Relaxed structures from a DFT study of these cases:
- a Zn vacancy near the interface of amorphous HfO2 on amorphous InGaZn4O7
- a Zn vacancy with added 2 H near the interface of amorphous HfO2 on amorphous InGaZn4O7

They can include metastable forms and reference structures, such as a clean host or a free molecule. Learned potentials proposed many of the starting structures, and made any amorphous part.

A periodic cell (Ga11H2Hf40In11O157Zn43), relaxed in r2SCAN:
264
Lattice="11 0 0 0 11 0 0 0 26.5684" pbc="T T T"
O 4.381 8.604 0.135
O 10.944 7.103 0.55
O 2.944 6.465 0.658
In 1.459 2.501 0.851
O 6.765 8.956 0.912
O 9.71 9.48 0.878
Zn 7.33 7.093 1.107
Zn 0.147 10.771 1.059
O 6.165 5.532 1.321
Zn 5.887 1.779 1.434
Zn 2.853 8.354 1.447
O 1.282 4.467 1.476
O 1.852 9.948 1.494
O 5.155 10.963 1.528
In 7.983 10.498 1.586
O 10.845 1.56 2.03
Zn 4.414 6.001 1.968
Zn 3.314 0.044 2.165
Zn 10.16 7.912 2.176
O 7.785 1.426 2.318
O 2.613 1.845 2.484
Zn 5.532 9.127 2.5
O 5.385 3.223 2.593
O 8.886 4.106 2.68
Zn 6.911 4.347 2.7
Ga 9.286 2.341 2.785
O 8.416 7.242 2.774
O 4.233 7.789 2.874
Zn 1.457 5.166 3.221
O 3.439 5.409 3.613
O 7.037 9.946 3.579
Zn 0.97 1.829 3.72
In 3.721 3.201 3.749
O 0.104 6.505 3.651
O 10.245 9.17 3.913
O 3.977 10.567 4.025
In 9.031 5.697 4.114
Zn 5.777 0.227 4.379
O 1.704 3.518 4.446
Zn 8.203 8.68 4.444
O 9.949 1.863 4.527
O 7.077 4.865 4.627
Ga 3.616 7.036 4.598
O 2.183 8.339 4.576
Ga 0.39 7.955 4.767
Zn 10.132 10.924 4.761
O 5.018 2.048 5.045
O 1.262 0.288 5.095
Ga 2.723 10.018 5.179
Zn 6.356 3.349 5.481
O 8.255 7.186 5.651
O 5.037 7.375 5.716
Zn 1.038 4.694 5.92
O 10.04 4.953 5.852
Zn 9.558 3.062 6.11
Zn 6.509 6.125 6.094
O 8.905 10.366 6.149
O 2.381 6.084 6.287
O 5.995 10.823 6.377
Ga 1.19 1.35 6.64
O 0.103 7.942 6.579
O 7.763 2.401 6.736
Zn 5.36 8.971 6.749
Zn 4.684 1.294 6.788
Ga 7.679 0.477 6.941
O 0.468 2.993 6.933
O 5.33 4.497 6.885
O 3.238 9.452 6.91
In 9.446 6.592 7.303
O 2.857 1.11 7.397
Zn 3.688 5.288 7.522
Zn 2.007 7.709 7.507
Zn 10.217 9.545 7.462
O 0.107 0.301 7.709
O 7.622 5.517 7.964
In 6.579 3.639 8.412
O 6.313 8.337 8.357
O 5.242 1.99 8.528
Ga 2.639 10.463 8.489
Zn 0.69 3.886 8.721
O 10.675 5.541 8.679
O 7.659 0.242 8.752
O 9.376 8.323 8.753
O 2.635 4.15 8.925
O 3.439 6.912 8.918
O 1.424 9.091 8.901
Zn 3.333 2.347 9.231
Ga 0.213 0.964 9.431
Zn 4.621 8.372 9.491
In 6.694 6.473 9.572
O 4.175 10.26 9.616
Zn 5.762 0.501 9.662
O 2.015 0.793 9.826
O 10.678 2.64 9.819
In 7.78 9.314 9.802
O 5.369 4.861 10.003
H 1.147 6.997 10.005
O 10.024 10.938 10.349
Zn 8.297 1.353 10.399
O 7.385 3.102 10.395
Ga 10.14 5.883 10.366
In 3.364 5.502 10.527
In 0.126 9.123 10.589
O 0.591 7.042 10.803
O 8.364 6.12 10.873
O 6.066 8.002 10.874
O 4.085 2.068 11.053
O 6.99 10.94 11.131
Zn 5.596 3.315 11.355
O 9.075 8.836 11.516
In 3.274 10.945 11.562
Zn 8.383 4.251 11.659
O 10.381 4.609 11.689
Zn 10.78 2.674 11.777
O 1.478 9.945 12.007
O 2.246 4.557 12.07
O 3.851 6.684 12.232
O 9.088 1.66 12.298
Zn 9.31 10.678 12.252
Zn 2.764 2.658 12.415
Zn 8.288 7.396 12.544
Ga 5.138 7.93 12.592
O 4.715 9.74 12.574
H 1.846 7.569 12.718
O 1.007 1.916 13.018
Zn 0.61 5.405 13.019
Zn 6.371 10.769 12.963
O 5.196 3.969 13.154
O 6.572 7.058 13.443
O 3.716 0.959 13.475
O 1.404 7.233 13.514
O 8.189 4.128 13.584
Zn 3.555 5.171 13.561
Zn 0.995 10.947 13.71
O 6.562 1.598 13.798
O 9.587 6.689 13.836
Ga 8.279 2.29 13.881
O 10.166 10.039 13.864
Zn 6.477 5.109 13.983
Zn 10.735 8.197 14.236
O 7.195 9.602 14.31
O 3 3.257 14.409
O 10.969 4.345 14.627
Zn 4.074 10.293 14.596
Hf 4.832 2.257 14.676
O 4.542 8.27 14.732
O 2.152 9.799 14.908
Hf 1.183 2.78 15.01
O 9.31 1.536 15.201
Hf 9.294 5.311 15.33
O 3.076 5.824 15.379
Hf 2.58 7.788 15.365
Hf 8.77 10.321 15.416
Hf 6.537 7.872 15.532
O 7.277 5.921 15.621
O 0.986 0.962 15.658
O 4.783 0.706 16.029
O 5.147 3.815 16.004
O 0.623 7.743 15.984
O 8.503 8.349 16.139
O 8.233 3.79 16.23
O 7.574 0.447 16.601
O 10.37 9.941 16.56
O 1.872 3.41 16.843
Hf 1.376 10.362 16.891
O 5.334 6.542 16.999
O 5.897 9.09 17.043
Hf 3.431 4.729 17.068
O 9.801 6.011 17.143
O 2.897 8.759 17.135
Hf 8.767 2.095 17.214
Hf 6.617 4.713 17.371
Hf 10.2 8.005 17.451
Hf 5.845 0.071 17.678
O 2.007 0.761 18.118
O 10.248 3.504 18.083
Hf 4.461 7.918 18.182
O 10.163 0.989 18.277
O 7.247 2.844 18.314
O 2.978 6.241 18.345
Hf 0.921 2.343 18.532
O 4.881 4.26 18.479
O 0.485 9.326 18.58
O 7.666 5.826 18.746
O 8.838 8.648 18.921
O 4.668 9.894 18.947
O 7.443 0.242 19.06
O 5.092 1.498 19.219
Hf 9.556 5.129 19.19
O 2.279 3.797 19.303
O 0.253 6.8 19.281
Hf 9.317 10.616 19.576
O 5.621 7.431 19.821
Hf 4.174 3.239 20.078
Hf 1.815 5.667 20.112
Hf 7.179 1.989 20.317
Hf 7.661 7.695 20.273
O 8.625 3.641 20.378
Hf 1.074 8.788 20.382
O 0.595 1.995 20.518
O 2.38 10.324 20.588
Hf 4.342 10.973 20.56
O 2.72 7.571 20.653
O 8.957 1.129 20.845
O 10.916 4.676 20.755
O 8.956 6.403 20.942
O 10.849 10.335 21.028
O 5.88 3.417 21.114
O 3.322 1.675 21.182
O 3.582 5.024 21.204
O 8.324 9.513 21.283
O 6.138 0.524 21.452
Hf 9.981 2.748 21.575
Hf 4.682 7.347 21.667
Hf 1.567 0.74 21.846
O 4.702 9.426 21.874
O 10.943 7.964 22.052
O 6.7 7.963 22.15
O 1.391 5.915 22.321
Hf 10.192 5.896 22.485
O 7.85 2.529 22.674
O 5.738 5.87 22.662
Hf 6.581 10.02 22.706
Hf 9.886 9.852 22.849
O 10.82 1.142 22.949
O 1.719 3.224 22.942
Hf 6.527 4.051 22.982
O 1.578 9.718 23.006
Hf 2.939 4.654 23.143
O 10.29 3.933 23.216
O 8.264 5.47 23.45
O 3.566 7.284 23.365
Hf 1.535 7.697 23.449
O 4.609 3.464 23.636
O 8.273 10.867 23.556
O 2.356 0.976 23.788
O 8.836 8.241 23.771
Hf 7.095 7.065 24.093
O 5.712 0.585 24.245
Hf 0.519 2.461 24.491
O 10.957 6.713 24.476
O 6.048 8.881 24.501
Hf 7.747 1.485 24.655
O 10.749 9.678 24.754
Hf 4.05 1.868 24.862
Zn 9.12 4.127 24.909
O 2.453 5.66 24.857
O 7.165 3.557 24.981
Hf 1.818 10.42 25.007
O 9.531 2.082 25.116
O 5.589 6.105 25.264
O 2.131 8.401 25.276
Hf 3.9 7.149 25.472
O 2.377 2.904 25.583
Hf 9.841 8.086 25.643
O 10.968 4.098 25.746
O 3.646 0.011 25.773
O 8.176 6.994 25.91
O 0.803 0.872 26.059
Hf 5.547 10.171 26.064
O 7.275 0.375 26.322
Zn 5.893 4.386 26.272
O 5.085 2.593 26.392
Hf 1.084 5.63 26.404

A periodic cell (Ga11H2Hf40In11O157Zn43), relaxed in r2SCAN:
264
Lattice="11 0 0 0 11 0 0 0 26.5684" pbc="T T T"
O 4.386 8.603 0.142
O 10.947 7.104 0.551
O 2.946 6.47 0.664
In 1.458 2.502 0.848
O 6.771 8.958 0.91
O 9.714 9.482 0.875
Zn 7.332 7.093 1.101
Zn 0.153 10.77 1.055
O 6.166 5.532 1.318
Zn 5.887 1.778 1.431
Zn 2.855 8.354 1.448
O 1.286 4.467 1.479
O 1.853 9.947 1.51
O 5.155 10.963 1.528
In 7.988 10.5 1.581
O 10.845 1.562 2.026
Zn 4.416 6.002 1.969
Zn 3.316 0.046 2.168
Zn 10.163 7.916 2.174
O 7.784 1.428 2.313
O 2.611 1.846 2.484
Zn 5.536 9.129 2.493
O 5.382 3.223 2.589
O 8.882 4.107 2.68
Zn 6.908 4.346 2.697
Ga 9.285 2.342 2.78
O 8.418 7.244 2.77
O 4.242 7.79 2.881
Zn 1.461 5.169 3.222
O 3.443 5.412 3.618
O 7.04 9.949 3.578
Zn 0.968 1.831 3.717
In 3.72 3.201 3.748
O 0.105 6.503 3.655
O 10.244 9.167 3.913
O 3.977 10.571 4.03
In 9.027 5.7 4.109
Zn 5.779 0.223 4.382
O 1.704 3.518 4.449
Zn 8.204 8.681 4.437
O 9.945 1.861 4.521
O 7.068 4.87 4.625
Ga 3.62 7.044 4.596
O 2.185 8.343 4.576
Ga 0.392 7.955 4.768
Zn 10.132 10.922 4.759
O 5.022 2.046 5.04
O 1.257 0.288 5.092
Ga 2.721 10.023 5.179
Zn 6.356 3.349 5.475
O 8.245 7.187 5.644
O 5.024 7.375 5.743
O 10.028 4.955 5.85
Zn 1.025 4.695 5.916
Zn 9.549 3.062 6.098
Zn 6.502 6.125 6.093
O 8.909 10.37 6.15
O 2.364 6.09 6.279
O 5.997 10.823 6.387
Ga 1.186 1.35 6.636
O 0.106 7.945 6.581
O 7.757 2.41 6.731
Zn 4.689 1.302 6.785
Zn 5.359 8.973 6.773
Ga 7.685 0.486 6.933
O 0.451 2.989 6.925
O 5.314 4.487 6.885
O 3.229 9.455 6.914
In 9.428 6.594 7.298
O 2.859 1.115 7.382
Zn 3.676 5.294 7.488
Zn 2.007 7.727 7.496
Zn 10.221 9.542 7.473
O 0.112 0.298 7.71
O 7.584 5.536 7.971
In 6.569 3.654 8.416
O 6.305 8.369 8.402
O 5.242 1.996 8.531
Ga 2.634 10.476 8.488
O 7.68 0.269 8.748
Zn 0.641 3.871 8.711
O 10.634 5.523 8.674
O 9.348 8.303 8.718
O 2.596 4.141 8.893
O 3.43 6.915 8.91
O 1.43 9.102 8.92
Zn 3.326 2.351 9.212
Ga 0.201 0.958 9.436
Zn 4.599 8.384 9.524
Zn 5.782 0.487 9.634
In 6.683 6.498 9.594
O 4.172 10.281 9.616
O 2.01 0.821 9.808
O 10.634 2.627 9.826
In 7.826 9.336 9.795
H 1.113 7.034 9.897
O 5.334 4.897 10.04
O 10.032 10.901 10.342
Zn 8.299 1.385 10.398
O 7.371 3.134 10.404
Ga 10.14 5.912 10.365
In 3.311 5.476 10.469
O 0.62 7.045 10.737
In 0.202 9.134 10.667
O 8.362 6.136 10.879
O 5.997 7.983 10.918
O 4.067 2.108 11.048
O 7.01 10.943 11.117
Zn 5.582 3.338 11.363
O 9.095 8.824 11.516
In 3.293 0.005 11.554
Zn 8.399 4.279 11.659
O 10.417 4.654 11.701
Zn 10.771 2.712 11.784
O 1.496 10.056 12.024
O 2.32 4.604 12.095
O 3.713 6.885 12.178
Zn 9.326 10.68 12.247
O 9.088 1.666 12.288
Zn 2.753 2.671 12.427
H 2.818 7.181 12.535
Zn 8.285 7.413 12.567
O 4.731 9.822 12.582
Ga 5.154 8.024 12.663
O 0.997 1.962 13.022
Zn 0.619 5.518 13.044
Zn 6.4 10.813 12.958
O 5.173 4.018 13.157
O 6.551 7.04 13.435
O 3.709 1.005 13.476
O 1.491 7.213 13.546
O 8.195 4.139 13.576
Zn 3.525 5.08 13.663
Zn 0.999 10.979 13.737
O 6.561 1.635 13.784
Ga 8.289 2.304 13.878
O 9.588 6.715 13.852
O 10.181 10.028 13.855
Zn 6.487 5.101 14.005
Zn 10.84 8.181 14.154
O 7.198 9.591 14.273
O 2.983 3.251 14.443
O 10.966 4.36 14.629
Zn 4.066 10.316 14.601
Hf 4.831 2.26 14.691
O 4.538 8.26 14.664
O 2.171 9.825 14.914
Hf 1.153 2.783 15.024
O 9.322 1.546 15.188
Hf 9.306 5.323 15.335
Hf 2.523 7.768 15.276
O 3.119 5.828 15.422
Hf 8.77 10.318 15.393
Hf 6.529 7.866 15.537
O 7.285 5.924 15.622
O 0.976 0.955 15.654
O 4.783 0.716 16.023
O 5.148 3.821 16.009
O 0.619 7.826 16.022
O 8.476 8.361 16.142
O 8.239 3.795 16.228
O 7.566 0.458 16.568
O 10.332 9.975 16.575
O 1.858 3.407 16.851
Hf 1.367 10.333 16.885
O 5.361 6.562 17.002
O 5.87 9.113 17.003
Hf 3.421 4.718 17.11
O 9.811 6.027 17.145
O 2.888 8.756 17.124
Hf 8.764 2.092 17.209
Hf 6.621 4.719 17.373
Hf 10.166 8.03 17.441
Hf 5.853 0.078 17.673
O 1.996 0.746 18.105
O 10.253 3.513 18.077
Hf 4.441 7.933 18.158
O 10.161 1.009 18.285
O 7.248 2.846 18.309
O 2.986 6.241 18.365
Hf 0.919 2.332 18.53
O 4.892 4.259 18.489
O 0.427 9.354 18.597
O 7.674 5.824 18.749
O 8.809 8.651 18.92
O 4.685 9.894 18.941
O 7.462 0.251 19.036
O 5.095 1.497 19.215
Hf 9.563 5.127 19.192
O 2.296 3.797 19.29
O 0.273 6.819 19.31
Hf 9.335 10.609 19.569
O 5.615 7.439 19.816
Hf 4.18 3.232 20.086
Hf 1.824 5.665 20.122
Hf 7.188 1.983 20.309
Hf 7.654 7.688 20.274
O 8.632 3.635 20.374
Hf 1.063 8.771 20.376
O 0.605 1.992 20.52
O 2.38 10.313 20.573
Hf 4.342 10.965 20.555
O 2.717 7.569 20.669
O 8.963 1.12 20.843
O 10.923 4.671 20.753
O 8.961 6.4 20.943
O 10.855 10.33 21.035
O 5.889 3.409 21.114
O 3.325 1.666 21.182
O 3.59 5.02 21.207
O 8.328 9.51 21.282
O 6.144 0.516 21.439
Hf 9.986 2.741 21.574
Hf 4.684 7.346 21.659
Hf 1.57 0.722 21.84
O 4.699 9.426 21.876
O 10.944 7.965 22.058
O 6.699 7.965 22.151
O 1.395 5.913 22.327
Hf 10.198 5.893 22.484
O 7.859 2.525 22.674
O 5.747 5.867 22.654
Hf 6.58 10.021 22.704
Hf 9.879 9.849 22.845
O 10.826 1.141 22.947
O 1.732 3.236 22.952
Hf 6.537 4.049 22.98
O 1.6 9.716 23.003
Hf 2.954 4.663 23.15
O 10.297 3.929 23.214
O 3.571 7.269 23.366
Hf 1.542 7.699 23.446
O 8.271 5.467 23.451
O 4.619 3.464 23.636
O 8.272 10.864 23.558
O 2.355 0.979 23.786
O 8.836 8.238 23.77
Hf 7.097 7.062 24.089
O 5.715 0.582 24.239
Hf 0.53 2.46 24.486
O 10.963 6.712 24.478
O 6.045 8.876 24.503
Hf 7.753 1.486 24.654
O 10.757 9.672 24.746
Hf 4.053 1.867 24.858
Zn 9.128 4.123 24.908
O 2.462 5.658 24.869
O 7.171 3.556 24.98
Hf 1.823 10.419 25.001
O 9.537 2.079 25.114
O 5.591 6.101 25.261
O 2.14 8.402 25.274
Hf 3.905 7.151 25.474
O 2.385 2.899 25.587
Hf 9.845 8.083 25.64
O 10.976 4.094 25.747
O 3.65 0.008 25.768
O 8.179 6.992 25.908
O 0.809 0.868 26.059
Hf 5.55 10.17 26.061
O 7.276 0.376 26.32
Zn 5.896 4.384 26.268
O 5.092 2.59 26.388
Hf 1.087 5.631 26.406

A periodic cell (Ga11H2Hf40In11O157Zn43), relaxed in r2SCAN:
264
Lattice="11 0 0 0 11 0 0 0 26.5684" pbc="T T T"
O 4.384 8.608 0.138
O 10.947 7.102 0.548
O 2.949 6.466 0.659
In 1.454 2.505 0.852
O 6.762 8.955 0.917
O 9.711 9.478 0.88
Zn 7.326 7.092 1.103
Zn 0.145 10.773 1.051
O 6.161 5.532 1.318
Zn 5.88 1.785 1.443
Zn 2.854 8.354 1.45
O 1.285 4.47 1.48
O 1.856 9.953 1.471
O 5.158 10.968 1.52
In 7.981 10.496 1.585
O 10.839 1.561 2.023
Zn 4.41 5.997 1.976
Zn 3.313 0.048 2.156
Zn 10.16 7.905 2.179
O 7.778 1.428 2.304
O 2.604 1.843 2.486
Zn 5.523 9.13 2.502
O 5.371 3.228 2.599
O 8.874 4.106 2.675
Zn 6.9 4.349 2.701
Ga 9.278 2.342 2.774
O 8.41 7.241 2.773
O 4.227 7.786 2.879
Zn 1.446 5.163 3.232
O 3.43 5.409 3.619
O 0.092 6.501 3.648
O 7.032 9.946 3.582
Zn 0.96 1.826 3.723
In 3.706 3.201 3.755
O 10.241 9.159 3.919
O 3.974 10.55 4.009
In 9.018 5.694 4.114
Zn 5.768 0.214 4.393
Zn 8.19 8.665 4.431
O 9.932 1.853 4.512
O 1.689 3.514 4.45
O 7.061 4.863 4.629
Ga 3.607 7.034 4.605
O 2.171 8.332 4.585
Zn 10.121 10.919 4.736
Ga 0.381 7.938 4.78
O 4.995 2.028 5.038
O 1.258 0.288 5.096
Ga 2.718 10.015 5.171
Zn 6.331 3.339 5.466
O 8.245 7.183 5.654
O 5.027 7.377 5.723
O 10.018 4.938 5.844
Zn 1.015 4.668 5.94
Zn 9.528 3.05 6.096
Zn 6.486 6.119 6.1
O 8.896 10.384 6.139
O 2.348 6.067 6.288
O 5.993 10.833 6.4
O 0.071 7.912 6.586
Ga 1.164 1.325 6.657
O 7.736 2.407 6.728
Zn 4.644 1.288 6.782
Zn 5.342 8.975 6.761
Ga 7.677 0.493 6.944
O 0.415 2.958 6.926
O 5.276 4.459 6.857
O 3.263 9.496 6.896
In 9.413 6.553 7.31
O 2.827 1.138 7.44
Zn 10.177 9.527 7.411
Zn 3.656 5.258 7.524
Zn 1.976 7.648 7.549
O 0.151 0.22 7.731
O 7.535 5.54 7.942
In 6.524 3.651 8.402
O 6.319 8.357 8.373
O 5.207 1.993 8.519
Ga 2.631 10.445 8.49
Zn 0.579 3.81 8.74
O 10.554 5.45 8.685
O 7.727 0.258 8.76
O 9.396 8.318 8.769
O 2.528 4.145 8.92
O 3.471 6.896 8.852
O 1.479 9.03 8.899
Zn 3.285 2.366 9.217
Ga 0.223 0.834 9.477
Zn 4.587 8.371 9.474
Zn 5.765 0.503 9.592
In 6.621 6.449 9.596
O 4.186 10.264 9.598
O 10.609 2.494 9.815
In 7.725 9.307 9.807
O 2.026 0.736 9.883
O 5.239 4.881 9.985
Zn 8.232 1.377 10.418
O 7.301 3.115 10.386
Ga 10.121 5.835 10.398
In 10.999 8.788 10.389
O 10.16 10.72 10.405
In 3.159 5.584 10.489
O 8.295 6.081 10.868
O 5.97 7.976 10.878
O 4.013 2.122 11.056
O 0.409 6.918 11.1
O 6.903 10.956 11.091
Zn 5.508 3.391 11.327
In 3.368 0.027 11.54
O 8.897 8.811 11.525
Zn 8.307 4.238 11.658
O 10.282 4.48 11.673
Zn 10.739 2.611 11.78
O 1.558 9.889 12.018
O 2.174 4.597 12.083
O 3.719 6.752 12.23
Zn 9.366 10.592 12.211
O 9.053 1.571 12.266
Zn 2.697 2.707 12.407
Zn 8.239 7.331 12.54
H 1.821 9.109 12.53
Ga 5.092 7.923 12.592
O 4.686 9.741 12.596
H 2.243 7.249 12.835
Zn 0.473 5.574 12.877
Zn 6.382 10.743 12.942
O 0.982 1.893 13.04
O 5.16 3.989 13.149
O 3.692 0.967 13.481
O 6.508 7.032 13.454
O 8.156 4.1 13.592
Zn 3.514 5.167 13.552
O 1.55 7.327 13.552
Zn 0.961 0.041 13.843
O 6.538 1.583 13.779
Ga 8.259 2.261 13.844
O 9.617 6.672 13.795
O 10.211 10.021 13.847
Zn 6.451 5.077 14.029
Zn 10.759 8.177 14.209
O 7.188 9.591 14.301
O 2.988 3.271 14.399
O 10.966 4.384 14.608
Zn 4.066 10.307 14.617
Hf 4.824 2.26 14.659
O 4.517 8.292 14.759
O 2.133 9.836 14.95
Hf 1.174 2.849 15.023
O 9.296 1.519 15.166
Hf 9.307 5.314 15.337
O 3.102 5.838 15.383
Hf 2.574 7.789 15.424
Hf 8.771 10.316 15.385
Hf 6.522 7.869 15.528
O 7.289 5.927 15.624
O 0.964 1.033 15.718
O 4.79 0.724 16.031
O 5.169 3.827 15.983
O 0.605 7.728 15.973
O 8.504 8.344 16.119
O 8.261 3.794 16.236
O 10.371 9.946 16.531
O 7.588 0.431 16.59
O 1.884 3.453 16.848
Hf 1.367 10.401 16.931
O 5.337 6.551 17
O 5.896 9.098 17.037
Hf 3.458 4.75 17.068
Hf 8.781 2.084 17.197
O 9.807 6.021 17.156
O 2.87 8.799 17.194
Hf 6.633 4.707 17.37
Hf 10.183 8.025 17.435
Hf 5.861 0.08 17.676
O 2.037 0.789 18.143
O 10.257 3.508 18.078
Hf 4.471 7.937 18.192
O 10.184 0.992 18.263
O 7.26 2.83 18.297
O 2.991 6.256 18.337
Hf 0.935 2.367 18.534
O 4.899 4.255 18.475
O 0.421 9.381 18.597
O 7.667 5.814 18.747
O 8.819 8.651 18.904
O 7.466 0.244 19.049
O 4.697 9.903 18.952
O 5.107 1.502 19.222
Hf 9.555 5.126 19.19
O 2.294 3.807 19.312
O 0.295 6.85 19.302
Hf 9.346 10.611 19.566
O 5.631 7.438 19.821
Hf 4.187 3.24 20.079
Hf 1.832 5.677 20.117
Hf 7.193 1.981 20.308
Hf 7.669 7.705 20.278
O 8.635 3.639 20.366
Hf 1.072 8.775 20.372
O 0.605 2.001 20.517
O 2.739 7.58 20.649
O 2.388 10.318 20.577
Hf 4.349 10.975 20.562
O 10.927 4.687 20.743
O 8.974 1.127 20.833
O 8.97 6.409 20.934
O 10.865 10.336 21.035
O 5.896 3.416 21.109
O 3.33 1.676 21.183
O 3.604 5.039 21.2
O 8.343 9.51 21.276
O 6.151 0.523 21.447
Hf 9.988 2.746 21.574
Hf 4.691 7.351 21.667
Hf 1.574 0.731 21.838
O 4.706 9.431 21.879
O 10.953 7.972 22.053
O 6.707 7.972 22.152
O 1.405 5.924 22.316
Hf 10.205 5.9 22.481
O 7.87 2.532 22.666
O 5.753 5.872 22.66
Hf 6.582 10.028 22.713
Hf 9.891 9.854 22.847
O 10.83 1.15 22.942
O 1.743 3.245 22.953
Hf 6.544 4.052 22.976
O 1.599 9.722 23.009
Hf 2.964 4.672 23.144
O 10.306 3.939 23.208
O 8.277 5.474 23.444
O 3.575 7.278 23.366
Hf 1.544 7.704 23.45
O 8.281 10.873 23.549
O 4.626 3.469 23.634
O 2.353 0.986 23.788
O 8.842 8.245 23.771
Hf 7.103 7.066 24.091
O 5.722 0.583 24.236
Hf 0.54 2.464 24.485
O 10.964 6.716 24.472
O 6.051 8.879 24.504
Hf 7.759 1.487 24.657
O 10.759 9.678 24.751
Hf 4.057 1.874 24.859
Zn 9.136 4.127 24.901
O 2.463 5.662 24.861
O 7.179 3.56 24.974
Hf 1.827 10.423 25.01
O 9.543 2.084 25.107
O 5.596 6.106 25.262
O 2.14 8.402 25.276
Hf 3.908 7.152 25.476
O 2.393 2.902 25.593
Hf 9.847 8.087 25.643
O 10.982 4.096 25.743
O 3.656 0.015 25.763
O 8.181 6.997 25.909
O 0.808 0.875 26.056
Hf 5.553 10.173 26.064
O 7.291 0.362 26.31
Zn 5.903 4.387 26.266
O 5.106 2.59 26.385
Hf 1.093 5.632 26.407
